Relaxed point defects in Mg2Sn3O8 (P63mc)

Each is one defect in a periodic cell, named by the atoms that it adds and removes. Nearby atoms may have rearranged, and its site needn't be the most stable one. Unless it was free, the lattice is the bulk crystal's, which may come from another functional.

O in place of one Mg atom (Mg11O49Sn18, charge +2), loosely relaxed in r2SCAN:
78
Lattice="-9.3674 -5.4083 0 0 -10.8165 0 -6.2449 0 9.3298" pbc="T T T"
O -7.558 -13.64 0.283
O -9.379 -11.569 0.333
O -3.091 -10.623 0.288
O -4.505 -8.192 0.298
O -1.806 -8.234 0.297
O -6.27 -5.214 0.275
O -4.855 -2.78 0.29
O -8.016 -8.368 0.366
O -9.376 -5.452 0.427
O -1.353 -2.964 0.371
O -6.284 -10.733 0.503
O -3.07 -5.334 0.498
Sn -6.229 -12.564 1.473
Sn -4.636 -9.915 1.48
Sn -1.524 -9.943 1.508
Sn -9.369 -7.216 1.514
Sn -3.138 -7.154 1.489
Sn -7.843 -4.529 1.482
Sn -4.722 -4.505 1.458
Sn -7.642 -9.825 1.779
Sn -1.732 -4.422 1.788
O -7.867 -11.707 2.433
O -10.984 -6.376 2.418
O -7.75 -6.367 2.398
O -4.701 -6.285 2.444
O -9.363 -14.416 2.457
O -10.878 -11.709 2.458
O -4.672 -11.702 2.454
O -3.084 -8.988 2.605
O -6.088 -8.913 2.551
O -6.278 -3.579 2.585
O -3.286 -3.507 2.555
O -9.371 -9.078 2.68
Mg -9.368 -12.655 3.511
Mg -6.2 -7.134 3.519
Mg -3.168 -1.741 3.541
Mg -6.243 -3.583 4.62
Mg -12.48 -14.401 4.661
Mg -9.371 -8.993 4.929
O -7.618 -7.983 4.91
O -10.75 -13.415 4.974
O -7.962 -13.414 4.977
O -9.379 -11.02 4.951
O -11.131 -7.993 4.961
O -4.826 -7.975 4.955
O -12.492 -5.579 4.968
O -6.232 -5.568 4.952
O -4.548 -2.576 5.007
O -12.487 -10.786 5.079
O -6.249 -10.817 5.051
O -9.369 -5.373 5.073
Sn -7.789 -11.683 6.138
Sn -6.237 -9.03 6.097
Sn -10.912 -6.275 6.148
Sn -7.833 -6.27 6.113
Sn -4.642 -6.27 6.15
Sn -10.949 -11.695 6.156
Sn -12.508 -9.02 6.164
Sn -9.357 -3.617 6.173
Sn -4.714 -0.853 6.165
O -7.881 -9.84 7.013
O -9.364 -7.268 7.039
O -14.033 -15.273 7.092
O -12.479 -12.614 7.127
O -10.881 -9.867 7.077
O -10.936 -4.489 7.132
O -7.761 -4.494 7.137
O -14.092 -9.892 7.152
O -6.249 -7.201 7.164
O -6.26 -1.739 7.172
O -9.347 -12.609 7.285
O -12.506 -7.196 7.286
Mg -6.252 -3.493 8.049
Mg -12.484 -14.412 8.087
Mg -9.371 -9.006 8.115
O -6.26 -7.289 9.239
Mg -12.514 -7.23 9.315
Mg -9.336 -1.823 9.312

O in place of one Mg atom (Mg11O49Sn18, charge -2), loosely relaxed in r2SCAN:
78
Lattice="-9.3674 -5.4083 0 0 -10.8165 0 -6.2449 0 9.3298" pbc="T T T"
Mg -6.218 -7.182 0.089
O -4.531 -8.289 0.219
O -6.235 -5.174 0.228
O -7.601 -13.619 0.317
O -9.342 -10.588 0.316
O -3.081 -10.637 0.264
O -7.951 -8.183 0.279
O -4.789 -2.813 0.27
O -1.389 -2.76 0.264
O -6.188 -10.824 0.359
O -1.721 -8.157 0.427
O -9.358 -5.434 0.388
O -3.076 -5.451 0.481
Mg -9.291 -12.643 1.134
Sn -6.197 -12.613 1.447
Sn -7.751 -9.915 1.445
Sn -3.254 -7.268 1.444
Sn -7.796 -4.528 1.449
Sn -1.555 -4.444 1.439
Sn -4.692 -9.991 1.454
Sn -1.529 -9.944 1.491
Sn -9.343 -7.17 1.472
Sn -4.651 -4.527 1.459
O -4.936 -6.398 2.23
O -9.336 -14.393 2.34
O -7.771 -11.73 2.325
O -4.621 -11.781 2.429
O -6.216 -8.99 2.408
O -7.759 -6.318 2.424
O -10.42 -11.535 2.463
O -10.934 -6.338 2.455
O -3.108 -3.606 2.454
O -3.187 -9.146 2.588
O -9.328 -8.935 2.588
O -6.186 -3.629 2.591
O -2.31 -6.602 3.072
Mg -6.269 -7.224 3.517
Mg -3.097 -1.816 3.512
Mg -9.354 -8.977 4.621
Mg -3.134 -9.018 4.607
Mg -6.183 -3.627 4.632
O -4.836 -7.999 4.946
O -11.089 -8.012 4.988
O -7.626 -8.016 4.963
O -12.46 -5.611 4.982
O -6.228 -5.603 4.974
O -4.48 -2.6 4.988
O -10.831 -13.541 5.112
O -9.349 -10.886 5.063
O -12.542 -10.771 5.136
O -6.194 -10.792 5.078
O -9.328 -5.453 5.104
O -7.836 -2.678 5.074
Sn -10.931 -11.726 6.043
Sn -7.776 -11.71 6.071
Sn -9.326 -3.63 6.11
Sn -12.47 -9.034 6.225
Sn -6.222 -9.021 6.19
Sn -10.879 -6.298 6.192
Sn -7.792 -6.311 6.222
Sn -4.665 -6.3 6.228
Sn -4.683 -0.883 6.181
O -13.968 -15.288 7.093
O -12.463 -12.607 7.144
O -14.092 -9.87 7.141
O -10.913 -9.943 7.14
O -9.35 -7.286 7.129
O -6.221 -1.776 7.147
O -9.343 -12.612 7.234
O -7.758 -9.929 7.152
O -6.227 -7.222 7.241
O -10.862 -4.545 7.197
O -7.803 -4.522 7.186
O -12.468 -7.201 7.315
Mg -12.453 -14.401 8.109
Mg -9.335 -9.071 8.105
Mg -6.246 -3.59 8.123
Mg -9.347 -12.599 9.215

O in place of one Mg atom (Mg11O49Sn18, charge -4), loosely relaxed in r2SCAN:
78
Lattice="-9.3674 -5.4083 0 0 -10.8165 0 -6.2449 0 9.3298" pbc="T T T"
O -3.102 -10.62 0.237
O -4.472 -8.183 0.228
O -4.799 -2.788 0.235
O -7.606 -13.598 0.338
O -9.322 -10.552 0.339
O -7.927 -8.153 0.279
O -1.703 -8.196 0.31
O -6.227 -5.209 0.287
O -1.373 -2.756 0.271
O -6.179 -10.717 0.395
O -9.33 -5.448 0.375
O -3.081 -5.353 0.425
Mg -9.318 -12.593 1.283
Sn -6.19 -12.559 1.394
Sn -1.512 -9.926 1.417
Sn -3.085 -7.161 1.44
Sn -4.629 -4.499 1.444
Sn -7.741 -9.859 1.478
Sn -4.658 -9.884 1.459
Sn -9.331 -7.166 1.485
Sn -7.778 -4.515 1.453
Sn -1.545 -4.458 1.49
O -9.333 -14.401 2.307
O -10.857 -11.694 2.314
O -7.765 -11.692 2.332
O -4.618 -11.706 2.384
O -6.184 -8.927 2.417
O -10.942 -6.297 2.411
O -7.748 -6.302 2.443
O -4.686 -6.321 2.391
O -3.111 -3.531 2.42
O -3.111 -9.014 2.567
O -9.335 -8.935 2.619
O -6.166 -3.591 2.573
Mg -6.19 -7.194 3.492
Mg -3.119 -1.761 3.461
O -10.531 -13.227 4.486
Mg -12.307 -14.323 4.646
Mg -6.177 -3.62 4.682
Mg -9.34 -8.893 4.864
O -11.155 -8.011 4.863
O -7.537 -8.011 4.865
O -12.469 -5.58 4.944
O -6.251 -5.603 4.882
O -4.496 -2.55 4.874
O -12.571 -10.824 4.994
O -6.194 -10.768 5.032
O -4.768 -7.996 4.976
O -9.405 -5.44 5.015
O -9.362 -10.82 5.062
O -7.834 -2.693 5.052
Sn -10.999 -11.845 5.993
Sn -7.808 -11.709 5.993
Sn -9.499 -3.598 6.003
Sn -12.501 -9.077 6.076
Sn -10.906 -6.375 6.132
Sn -7.83 -6.28 6.108
Sn -4.701 -0.87 6.127
Sn -6.204 -9.009 6.172
Sn -4.716 -6.258 6.199
O -11.479 -13.999 6.422
O -9.309 -7.54 6.779
O -4.873 -4.336 6.918
O -10.931 -9.905 7.024
O -7.744 -9.933 7.114
O -7.859 -4.503 7.069
O -6.241 -1.755 7.098
O -14.019 -15.33 7.155
O -9.317 -12.583 7.199
O -12.542 -7.292 7.221
O -6.294 -7.185 7.18
O -12.61 -12.142 7.396
O -10.65 -5.099 7.548
Mg -12.379 -14.444 8.049
Mg -9.338 -9.095 8.054
Mg -6.324 -3.564 8.073
Mg -9.337 -12.603 9.167
Mg -12.435 -7.177 9.217

O in place of one Mg atom (Mg11O49Sn18, charge +1, atomic moments summing to 0.9 μB), loosely relaxed in r2SCAN:
78
Lattice="-9.3674 -5.4083 0 0 -10.8165 0 -6.2449 0 9.3298" pbc="T T T"
Mg -6.277 -7.244 0.002
O -9.388 -12.517 0.169
O -9.393 -11.298 0.225
O -7.511 -13.649 0.283
O -3.096 -10.634 0.277
O -4.521 -8.203 0.298
O -1.854 -8.243 0.298
O -6.257 -5.227 0.261
O -4.823 -2.786 0.292
O -8.022 -8.382 0.367
O -9.382 -5.458 0.419
O -1.354 -2.97 0.373
O -6.285 -10.747 0.501
O -3.069 -5.348 0.503
Sn -6.233 -12.58 1.478
Sn -4.643 -9.922 1.478
Sn -1.53 -9.937 1.495
Sn -9.367 -7.224 1.515
Sn -3.137 -7.171 1.507
Sn -7.834 -4.516 1.452
Sn -4.72 -4.506 1.456
Sn -7.656 -9.857 1.784
Sn -1.714 -4.45 1.791
O -9.362 -14.424 2.444
O -4.664 -11.71 2.448
O -7.744 -6.361 2.373
O -4.714 -6.295 2.43
O -1.615 -0.964 2.411
O -10.916 -11.716 2.506
O -7.824 -11.713 2.49
O -6.1 -8.918 2.534
O -3.093 -9.013 2.61
O -6.266 -3.596 2.589
O -3.271 -3.523 2.557
O -9.371 -9.079 2.677
Mg -9.365 -12.65 3.491
Mg -6.205 -7.143 3.517
Mg -3.167 -1.749 3.533
Mg -6.243 -3.591 4.613
Mg -3.115 -8.997 4.654
O -9.382 -11.025 4.946
O -7.628 -7.993 4.882
O -4.811 -7.986 4.933
O -6.232 -5.558 4.924
O -10.747 -13.428 4.968
O -7.961 -13.416 4.969
Mg -9.366 -8.994 4.994
O -11.136 -7.996 4.953
O -12.49 -5.583 4.967
O -4.553 -2.569 5.001
O -12.499 -10.792 5.09
O -6.241 -10.806 5.074
O -9.365 -5.386 5.081
Sn -10.951 -11.704 6.142
Sn -7.793 -11.685 6.128
Sn -6.234 -8.998 6.11
Sn -10.914 -6.283 6.146
Sn -7.806 -6.286 6.113
Sn -12.517 -9.017 6.155
Sn -4.668 -6.288 6.158
Sn -9.352 -3.621 6.166
Sn -4.706 -0.854 6.172
O -7.898 -9.837 6.996
O -9.366 -7.29 7.017
O -14.031 -15.275 7.1
O -12.473 -12.617 7.121
O -14.091 -9.887 7.14
O -10.872 -9.863 7.053
O -6.252 -7.199 7.131
O -10.933 -4.494 7.129
O -7.763 -4.493 7.127
O -6.263 -1.745 7.17
O -9.346 -12.614 7.28
O -12.506 -7.202 7.293
Mg -12.48 -14.404 8.099
Mg -9.378 -9.004 8.124
Mg -6.253 -3.509 8.052
Mg -9.326 -1.834 9.309

O in place of one Mg atom (Mg11O49Sn18, charge -1, atomic moments summing to 0.9 μB), loosely relaxed in r2SCAN:
78
Lattice="-9.3674 -5.4083 0 0 -10.8165 0 -6.2449 0 9.3298" pbc="T T T"
O -4.557 -8.264 0.249
O -1.386 -2.726 0.245
O -7.562 -13.655 0.301
O -9.373 -10.592 0.331
O -3.09 -10.613 0.278
O -7.97 -8.202 0.266
O -6.184 -5.225 0.274
O -4.768 -2.834 0.287
O -6.18 -10.822 0.361
O -9.344 -5.433 0.387
O -1.737 -8.142 0.454
O -3.041 -5.483 0.547
Mg -9.265 -12.661 1.049
Sn -6.186 -12.615 1.436
Sn -7.742 -9.916 1.434
Sn -1.547 -4.387 1.402
Sn -4.698 -9.986 1.473
Sn -1.52 -9.948 1.491
Sn -3.262 -7.292 1.47
Sn -9.327 -7.159 1.471
Sn -7.785 -4.542 1.454
Sn -4.633 -4.53 1.499
O -9.328 -14.383 2.312
O -7.793 -11.745 2.275
O -4.618 -11.781 2.428
O -6.222 -8.987 2.417
O -10.927 -6.339 2.447
O -7.728 -6.332 2.421
O -4.764 -6.347 2.43
O -10.384 -11.558 2.489
O -3.074 -3.617 2.471
O -3.188 -9.111 2.611
O -9.344 -8.945 2.576
O -6.182 -3.63 2.592
O -11.458 -12.088 3.157
Mg -6.257 -7.226 3.541
Mg -3.092 -1.815 3.505
Mg -9.355 -8.981 4.625
Mg -6.206 -3.627 4.632
Mg -3.186 -9.056 4.662
O -11.092 -8.017 4.974
O -7.636 -8.013 4.978
O -4.851 -8.003 4.967
O -12.472 -5.628 4.958
O -6.238 -5.598 4.991
O -4.495 -2.608 4.965
O -10.878 -13.508 5.061
O -9.381 -10.891 5.065
O -12.544 -10.788 5.123
O -6.216 -10.776 5.066
O -9.332 -5.447 5.086
O -7.86 -2.666 5.052
Sn -10.95 -11.705 6.095
Sn -7.789 -11.698 6.06
Sn -9.337 -3.625 6.076
Sn -4.707 -0.883 6.146
Sn -12.489 -9.039 6.19
Sn -6.235 -9.024 6.208
Sn -10.881 -6.299 6.158
Sn -7.805 -6.303 6.229
Sn -4.671 -6.298 6.232
O -13.963 -15.299 7.084
O -14.092 -9.869 7.143
O -9.371 -7.261 7.144
O -10.888 -4.519 7.135
O -6.235 -1.774 7.121
O -12.47 -12.614 7.154
O -9.367 -12.617 7.224
O -10.938 -9.919 7.153
O -7.785 -9.927 7.157
O -7.825 -4.504 7.179
O -12.483 -7.2 7.272
O -6.238 -7.219 7.252
Mg -12.444 -14.417 8.113
Mg -9.362 -9.056 8.101
Mg -6.256 -3.571 8.092
Mg -9.353 -12.578 9.206
Mg -12.5 -7.213 9.301

O in place of one Sn atom (Mg12O49Sn17, charge -2), loosely relaxed in r2SCAN:
78
Lattice="-9.3674 -5.4083 0 0 -10.8165 0 -6.2449 0 9.3298" pbc="T T T"
Mg -9.333 -12.614 0.034
O -7.6 -13.646 0.28
O -9.373 -10.605 0.282
O -3.113 -10.627 0.306
O -7.968 -8.213 0.295
O -4.506 -8.223 0.28
O -1.724 -8.211 0.297
O -6.234 -5.237 0.32
O -4.848 -2.811 0.321
O -1.391 -2.798 0.322
O -9.361 -5.413 0.425
O -3.14 -5.404 0.43
O -6.251 -10.816 0.46
Sn -6.246 -12.607 1.512
Sn -7.799 -9.932 1.497
Sn -4.708 -9.931 1.485
Sn -1.533 -9.922 1.505
Sn -9.369 -7.192 1.478
Sn -3.121 -7.193 1.483
Sn -7.813 -4.524 1.503
Sn -4.661 -4.525 1.531
Sn -1.581 -4.512 1.484
O -9.351 -14.361 2.389
O -7.879 -11.769 2.376
O -10.9 -11.734 2.398
O -6.249 -8.981 2.447
O -4.727 -6.363 2.427
O -7.79 -6.335 2.447
O -3.112 -3.566 2.447
O -4.662 -11.725 2.455
O -10.937 -6.314 2.467
O -9.364 -8.997 2.595
O -3.143 -9.024 2.586
O -6.23 -3.621 2.628
Mg -6.262 -7.223 3.499
Mg -3.12 -1.787 3.483
Mg -9.461 -12.563 3.622
Mg -12.436 -14.447 4.634
Mg -9.31 -9.05 4.634
Mg -6.222 -3.624 4.744
O -10.728 -13.635 4.824
O -9.169 -10.935 4.831
O -7.926 -13.45 4.913
O -6.288 -5.644 4.913
O -3.308 -5.313 4.886
O -4.504 -2.553 4.9
O -11.048 -8.067 4.997
O -7.6 -8.025 4.984
O -4.788 -8.032 5.011
O -12.465 -5.629 4.964
O -6.198 -10.775 5.113
O -9.369 -5.472 5.116
Sn -12.513 -9.112 6.022
Sn -4.617 -6.242 6.044
Sn -7.863 -11.701 6.118
Sn -9.411 -3.564 6.114
Sn -6.225 -9.042 6.207
Sn -10.897 -6.313 6.183
Sn -7.821 -6.307 6.178
Sn -4.699 -0.89 6.154
O -4.831 -4.415 6.982
O -13.959 -15.285 7.134
O -9.37 -7.308 7.135
O -7.806 -4.523 7.1
O -6.226 -1.796 7.094
O -11.261 -11.526 7.177
O -7.813 -9.892 7.163
O -10.958 -4.515 7.153
O -9.076 -12.789 7.326
O -12.472 -7.26 7.251
O -6.19 -7.204 7.281
O -11.269 -10.059 7.45
O -12.531 -12.25 7.458
Mg -6.3 -3.574 8.098
Mg -12.434 -14.447 8.194
Mg -9.327 -9.054 8.182
Mg -9.377 -12.621 9.205
Mg -12.487 -7.234 9.281

O in place of one Sn atom (Mg12O49Sn17, charge -4), loosely relaxed in r2SCAN:
78
Lattice="-9.3674 -5.4083 0 0 -10.8165 0 -6.2449 0 9.3298" pbc="T T T"
Mg -9.344 -12.662 0.031
O -3.212 -10.519 0.248
O -7.662 -13.69 0.341
O -9.32 -10.685 0.332
O -1.739 -8.198 0.315
O -6.259 -5.263 0.343
O -1.231 -2.906 0.342
O -4.961 -2.832 0.308
O -6.199 -10.855 0.445
O -7.892 -8.253 0.359
O -4.54 -8.14 0.416
O -9.344 -5.466 0.435
O -3.115 -5.432 0.449
Sn -1.569 -9.982 1.428
Sn -6.228 -12.649 1.535
Sn -4.695 -9.924 1.537
Sn -9.37 -7.235 1.515
Sn -7.835 -4.556 1.543
Sn -4.647 -4.504 1.481
Sn -1.567 -4.517 1.501
Sn -7.788 -9.968 1.554
Sn -3.116 -7.186 1.564
O -9.403 -14.418 2.398
O -7.825 -11.808 2.412
O -10.881 -11.736 2.452
O -4.693 -11.716 2.52
O -6.244 -9.037 2.524
O -7.794 -6.36 2.501
O -10.934 -6.316 2.48
O -4.709 -6.302 2.492
O -3.116 -3.612 2.487
O -3.114 -9.038 2.625
O -9.344 -9.039 2.675
O -6.24 -3.662 2.661
Mg -6.233 -7.221 3.543
Mg -3.125 -1.807 3.451
Mg -9.417 -12.645 3.631
Mg -12.415 -14.439 4.685
Mg -6.207 -3.681 4.742
O -10.691 -13.662 4.845
O -8.994 -11.014 4.754
Mg -9.397 -9.147 4.798
O -4.52 -2.591 4.931
O -12.653 -10.744 4.989
O -7.629 -8.055 5.022
O -4.801 -8.057 4.995
O -11.099 -8.03 4.978
O -6.232 -5.679 4.996
O -12.479 -5.625 4.959
O -7.904 -2.698 4.993
O -6.201 -10.821 5.127
O -9.347 -5.461 5.141
Sn -12.512 -9.104 6.072
Sn -7.851 -11.731 6.213
Sn -6.211 -9.066 6.19
Sn -10.906 -6.314 6.164
Sn -7.795 -6.31 6.196
Sn -4.512 -6.341 6.191
Sn -9.413 -3.58 6.193
Sn -4.708 -0.912 6.155
O -10.244 -10.24 6.506
O -13.982 -15.337 7.138
O -9.363 -7.27 7.135
O -4.764 -4.482 7.1
O -6.217 -1.849 7.13
O -10.965 -4.558 7.18
O -7.797 -4.538 7.157
O -9.243 -12.724 7.323
O -12.498 -12.629 7.33
O -7.692 -9.916 7.255
O -12.508 -7.206 7.256
O -6.207 -7.239 7.308
O -11.231 -9.619 7.61
Mg -10.836 -11.714 7.884
Mg -9.298 -8.992 8.145
Mg -12.512 -14.451 8.178
Mg -6.268 -3.621 8.157
Mg -12.483 -7.227 9.273

O in place of one Sn atom (Mg12O49Sn17, charge -1, atomic moments summing to 0.9 μB), loosely relaxed in r2SCAN:
78
Lattice="-9.3674 -5.4083 0 0 -10.8165 0 -6.2449 0 9.3298" pbc="T T T"
Mg -9.326 -12.61 0.02
O -7.589 -13.646 0.246
O -9.373 -10.616 0.292
O -3.105 -10.621 0.297
O -7.964 -8.221 0.299
O -4.494 -8.228 0.27
O -1.708 -8.198 0.318
O -6.235 -5.264 0.327
O -4.852 -2.827 0.303
O -1.375 -2.819 0.338
O -6.239 -10.82 0.417
O -9.368 -5.419 0.416
O -3.133 -5.413 0.438
Sn -6.245 -12.605 1.49
Sn -7.791 -9.94 1.488
Sn -4.702 -9.933 1.478
Sn -1.523 -9.929 1.516
Sn -9.363 -7.196 1.481
Sn -3.119 -7.191 1.505
Sn -7.828 -4.529 1.489
Sn -4.653 -4.534 1.532
Sn -1.575 -4.525 1.503
O -9.345 -14.359 2.398
O -7.856 -11.766 2.382
O -10.913 -11.731 2.441
O -4.659 -11.731 2.432
O -6.239 -8.988 2.439
O -4.729 -6.363 2.445
O -7.797 -6.33 2.449
O -3.117 -3.56 2.447
O -10.947 -6.326 2.46
O -9.352 -9.004 2.604
O -3.14 -9.028 2.59
O -6.242 -3.62 2.6
Mg -6.287 -7.223 3.47
Mg -3.135 -1.775 3.46
Mg -9.475 -12.559 3.653
Mg -12.427 -14.448 4.633
Mg -9.309 -9.059 4.635
Mg -6.295 -3.586 4.655
O -10.738 -13.627 4.86
O -7.961 -13.428 4.931
O -9.209 -10.939 4.894
O -6.323 -5.606 4.879
O -3.294 -5.317 4.912
O -4.561 -2.542 4.868
O -11.064 -8.092 5.015
O -7.591 -8.015 4.983
O -4.767 -8.008 5.041
O -12.477 -5.643 4.967
O -6.219 -10.762 5.118
O -9.39 -5.467 5.112
Sn -12.594 -9.065 5.972
Sn -4.693 -6.194 5.988
Sn -9.417 -3.566 6.143
Sn -4.719 -0.877 6.145
Sn -7.873 -11.696 6.15
Sn -6.222 -9.029 6.207
Sn -10.905 -6.326 6.179
Sn -7.843 -6.299 6.162
O -4.803 -4.436 7.028
O -13.96 -15.287 7.131
O -9.368 -7.312 7.126
O -7.805 -4.527 7.097
O -6.229 -1.797 7.097
O -11.191 -11.482 7.221
O -7.794 -9.876 7.181
O -12.491 -7.292 7.236
O -10.958 -4.544 7.165
O -12.364 -12.169 7.347
O -6.168 -7.172 7.266
O -9.078 -12.797 7.372
O -11.257 -10.116 7.381
Mg -6.313 -3.575 8.105
Mg -12.429 -14.575 8.235
Mg -9.233 -8.993 8.227
Mg -12.487 -7.256 9.277
Mg -9.339 -1.83 9.267

O in place of one Sn atom (Mg12O49Sn17, charge -3, atomic moments summing to 0.9 μB), loosely relaxed in r2SCAN:
78
Lattice="-9.3674 -5.4083 0 0 -10.8165 0 -6.2449 0 9.3298" pbc="T T T"
Mg -9.341 -12.655 0.025
O -9.317 -10.678 0.313
O -3.215 -10.543 0.262
O -7.892 -8.241 0.329
O -4.513 -8.179 0.336
O -1.722 -8.2 0.338
O -6.258 -5.243 0.331
O -1.237 -2.901 0.323
O -4.972 -2.773 0.313
O -7.668 -13.671 0.379
O -6.182 -10.875 0.432
O -9.352 -5.45 0.439
O -3.122 -5.421 0.436
Sn -1.569 -9.982 1.46
Sn -7.781 -9.949 1.509
Sn -4.696 -9.922 1.544
Sn -9.372 -7.23 1.489
Sn -3.124 -7.182 1.545
Sn -7.838 -4.556 1.55
Sn -4.651 -4.489 1.469
Sn -1.57 -4.51 1.482
Sn -6.265 -12.636 1.594
O -9.4 -14.424 2.423
O -10.888 -11.725 2.438
O -4.73 -6.314 2.443
O -7.855 -11.752 2.457
O -4.714 -11.705 2.545
O -6.247 -9.017 2.491
O -7.797 -6.364 2.488
O -10.931 -6.325 2.483
O -3.123 -3.605 2.475
O -3.127 -9.027 2.623
O -9.335 -9.035 2.651
O -6.242 -3.655 2.665
Mg -3.13 -1.796 3.436
Mg -6.229 -7.207 3.54
Mg -9.458 -12.66 3.618
Mg -12.427 -14.448 4.694
Mg -9.376 -9.043 4.71
Mg -6.27 -3.667 4.749
O -10.711 -13.654 4.84
O -9.056 -10.969 4.795
O -4.561 -2.595 4.907
O -7.943 -13.445 4.997
O -12.618 -10.777 4.972
O -4.805 -8.061 4.985
O -11.111 -8.037 4.969
O -7.624 -8.044 5.019
O -6.217 -5.664 5.001
O -12.485 -5.643 4.96
O -6.254 -10.831 5.139
O -9.349 -5.456 5.142
Sn -12.56 -9.103 6.006
Sn -4.718 -0.919 6.142
Sn -6.201 -9.055 6.183
Sn -4.478 -6.361 6.198
Sn -10.898 -6.32 6.169
Sn -7.786 -6.292 6.199
Sn -9.441 -3.568 6.191
Sn -7.852 -11.73 6.283
O -9.972 -10.011 6.587
O -13.983 -15.358 7.122
O -14.087 -9.909 7.118
O -7.785 -4.495 7.119
O -6.208 -1.866 7.13
O -12.491 -7.266 7.238
O -9.349 -7.247 7.159
O -10.977 -4.561 7.181
O -12.512 -12.687 7.345
O -9.299 -12.692 7.321
O -7.632 -9.923 7.297
O -6.205 -7.235 7.303
O -11.199 -9.986 7.372
Mg -6.251 -3.628 8.15
Mg -12.54 -14.483 8.186
Mg -10.878 -11.933 8.226
Mg -9.212 -8.955 8.207
Mg -12.467 -7.221 9.273

O in place of one Sn atom (Mg12O49Sn17, charge +1, atomic moments summing to 0.8 μB), loosely relaxed in r2SCAN:
78
Lattice="-9.3674 -5.4083 0 0 -10.8165 0 -6.2449 0 9.3298" pbc="T T T"
Mg -9.36 -12.601 0.031
Mg -6.251 -7.212 0.051
O -7.641 -13.618 0.336
O -9.377 -10.602 0.303
O -3.115 -10.603 0.318
O -7.991 -8.2 0.292
O -4.499 -8.213 0.276
O -1.714 -8.199 0.343
O -4.867 -2.801 0.337
O -1.412 -2.79 0.343
O -6.248 -10.823 0.411
O -3.135 -5.395 0.444
O -6.252 -5.22 0.357
O -9.383 -5.376 0.452
Sn -6.251 -12.581 1.525
Sn -7.79 -9.915 1.48
Sn -4.713 -9.926 1.487
Sn -9.379 -7.167 1.495
Sn -3.12 -7.174 1.513
Sn -7.848 -4.509 1.539
Sn -4.66 -4.513 1.535
Sn -1.595 -4.506 1.515
Sn -1.551 -9.924 1.551
O -6.25 -8.952 2.413
O -9.393 -14.375 2.518
O -10.905 -11.718 2.464
O -7.844 -11.707 2.451
O -4.675 -11.71 2.481
O -10.949 -6.317 2.5
O -7.792 -6.322 2.47
O -4.695 -6.322 2.496
O -3.131 -3.602 2.535
O -9.364 -8.989 2.606
O -3.153 -9.008 2.625
O -6.26 -3.597 2.637
Mg -9.372 -12.56 3.514
Mg -6.255 -7.206 3.485
Mg -3.138 -1.779 3.48
Mg -9.353 -8.927 4.618
Mg -3.196 -9.049 4.693
Mg -6.318 -3.576 4.68
O -10.729 -13.653 4.774
O -9.241 -10.918 4.847
O -8.018 -13.394 4.977
O -11.1 -8.021 5.028
O -7.627 -7.977 4.973
O -4.887 -8.016 4.953
O -12.503 -5.631 5.003
O -6.18 -5.583 4.969
O -4.553 -2.61 4.963
O -6.293 -10.813 5.137
O -9.355 -5.377 5.142
O -12.155 -10.832 5.223
Sn -4.645 -6.332 6.143
Sn -7.86 -11.721 6.238
O -11.091 -11.152 6.181
Sn -6.284 -9.034 6.176
Sn -12.552 -8.938 6.154
Sn -10.89 -6.275 6.19
Sn -7.807 -6.277 6.168
Sn -4.735 -0.865 6.172
Sn -9.362 -3.581 6.255
O -12.525 -12.973 6.845
O -14.022 -15.273 7.114
O -11.015 -10.066 7.079
O -13.99 -9.969 7.113
O -7.858 -9.885 7.144
O -9.35 -7.265 7.117
O -7.717 -4.487 7.102
O -6.23 -1.841 7.123
O -10.939 -4.503 7.168
O -9.261 -12.694 7.336
O -12.489 -7.211 7.312
O -6.213 -7.203 7.289
Mg -12.466 -14.511 8.23
Mg -9.248 -8.968 8.235
Mg -6.263 -3.59 8.182
Mg -9.391 -12.604 9.281

Mg in place of one O atom (Mg13O47Sn18, charge +2), loosely relaxed in r2SCAN:
78
Lattice="-9.3674 -5.4083 0 0 -10.8165 0 -6.2449 0 9.3298" pbc="T T T"
Mg -3.159 -12.512 0.02
Mg -6.357 -7.223 0.013
Mg -0.034 -7.205 0.013
O -4.9 -13.521 0.186
O -6.353 -5.224 0.167
O -7.668 -13.6 0.335
O -3.14 -10.545 0.328
O -4.591 -8.158 0.325
O -1.758 -8.182 0.328
O -3.065 -5.413 0.324
O -9.413 -10.625 0.413
O -8.042 -8.22 0.4
O -1.464 -2.779 0.391
O -6.323 -10.81 0.494
O -9.393 -5.389 0.49
Sn -4.699 -4.496 1.057
Sn -4.745 -9.914 1.498
Sn -1.564 -9.889 1.542
Sn -3.182 -7.17 1.471
Sn -7.836 -4.488 1.549
Sn -6.271 -12.607 1.555
Sn -7.827 -9.937 1.624
Sn -9.4 -7.154 1.587
Sn -1.635 -4.489 1.568
O -4.648 -11.739 2.427
O -4.718 -6.136 2.436
O -9.388 -14.351 2.509
O -6.258 -8.972 2.505
O -10.993 -6.291 2.507
O -7.77 -6.301 2.473
O -1.695 -6.273 2.512
O -6.129 -3.679 2.508
O -3.296 -3.658 2.471
O -7.865 -11.762 2.555
O -3.179 -8.968 2.62
O -9.433 -8.992 2.692
Mg -9.551 -12.543 3.435
Mg -6.263 -7.199 3.482
Mg -3.147 -1.77 3.501
Mg -4.551 -4.585 3.768
Mg -3.194 -8.995 4.64
Mg -9.416 -8.975 4.745
O -9.505 -10.989 4.913
O -7.66 -7.951 4.939
O -10.849 -13.37 4.958
O -11.161 -7.991 5.016
O -4.899 -7.967 4.989
O -12.539 -5.6 4.979
O -6.139 -5.495 4.965
O -4.548 -2.753 4.969
O -6.273 -10.848 5.062
O -12.614 -10.743 5.138
O -9.384 -5.35 5.111
Mg -6.246 -3.597 5.759
Sn -7.883 -11.791 6.047
Sn -6.317 -9.052 6.111
Sn -7.868 -6.28 6.136
Sn -9.381 -3.516 6.141
Sn -4.742 -0.865 6.145
Sn -11 -11.678 6.18
Sn -10.931 -6.243 6.173
Sn -12.49 -8.987 6.303
Sn -4.72 -6.323 6.289
O -7.917 -9.949 6.997
O -7.657 -4.426 7.016
O -6.236 -1.966 7.025
O -14.1 -15.284 7.088
O -9.393 -7.235 7.098
O -10.937 -4.437 7.142
O -12.531 -12.598 7.159
O -10.947 -9.898 7.179
O -4.818 -4.434 7.155
O -12.547 -7.161 7.3
O -6.324 -7.206 7.29
O -9.498 -12.527 7.358
Mg -12.605 -14.373 8.098
Mg -9.357 -9.016 8.161
Mg -6.28 -3.603 8.399
